Relaxed structures: WSeS on PdSe2

In the stack, the two sheets are strained by up to about 3% to share a cell.

The stack (Pd8S15Se31W15), relaxed in r2SCAN+rVV10:
69
Lattice="11.4847 0 0 0.2282 11.6827 0 0 0 22.0293" pbc="T T F"
Se 0.682 2.224 7.03
Se 6.433 2.222 7.022
Se 2.334 5.152 7.005
Se 8.083 5.15 7.013
Se 0.801 8.065 7.022
Se 6.55 8.064 7.017
Se 2.456 10.998 7.02
Se 8.2 10.991 7.013
Pd 0.005 0 7.774
Pd 5.75 0.004 7.771
Pd 2.92 2.925 7.767
Pd 8.666 2.922 7.777
Pd 0.115 5.845 7.776
Pd 5.859 5.846 7.77
Pd 3.041 8.77 7.767
Pd 8.784 8.763 7.778
Se 3.516 0.69 8.501
Se 9.262 0.681 8.499
Se 5.161 3.617 8.474
Se 10.912 3.619 8.5
Se 3.62 6.537 8.48
Se 9.36 6.522 8.511
Se 5.298 9.459 8.485
Se 11.037 9.45 8.504
S 5.166 0.429 11.785
S 8.235 1.209 11.797
S 11.319 1.977 11.786
S 2.914 2.764 11.782
S 5.996 3.542 11.805
S 9.068 4.318 11.783
S 0.664 5.103 11.782
S 3.743 5.87 11.809
S 6.815 6.656 11.78
S 9.902 7.442 11.792
S 1.489 8.215 11.784
S 4.554 8.991 11.8
S 7.644 9.773 11.778
S 10.719 10.557 11.794
S 2.308 11.325 11.788
W 0.31 0.176 13.332
W 3.386 0.953 13.323
W 6.465 1.734 13.335
W 9.545 2.512 13.327
W 1.136 3.291 13.321
W 4.216 4.065 13.335
W 7.296 4.851 13.329
W 10.372 5.626 13.323
W 1.962 6.407 13.33
W 5.043 7.184 13.332
W 8.119 7.964 13.321
W 11.201 8.746 13.329
W 2.784 9.521 13.333
W 5.868 10.3 13.323
W 8.943 11.079 13.328
Se 5.161 0.425 15.036
Se 8.243 1.206 15.041
Se 11.321 1.987 15.037
Se 2.909 2.76 15.036
Se 5.993 3.545 15.045
Se 9.071 4.322 15.036
Se 0.661 5.098 15.035
Se 3.739 5.878 15.043
Se 6.82 6.66 15.037
Se 9.895 7.437 15.033
Se 1.487 8.214 15.041
Se 4.566 8.996 15.039
Se 7.642 9.77 15.033
Se 10.719 10.553 15.04
Se 2.315 11.333 15.039
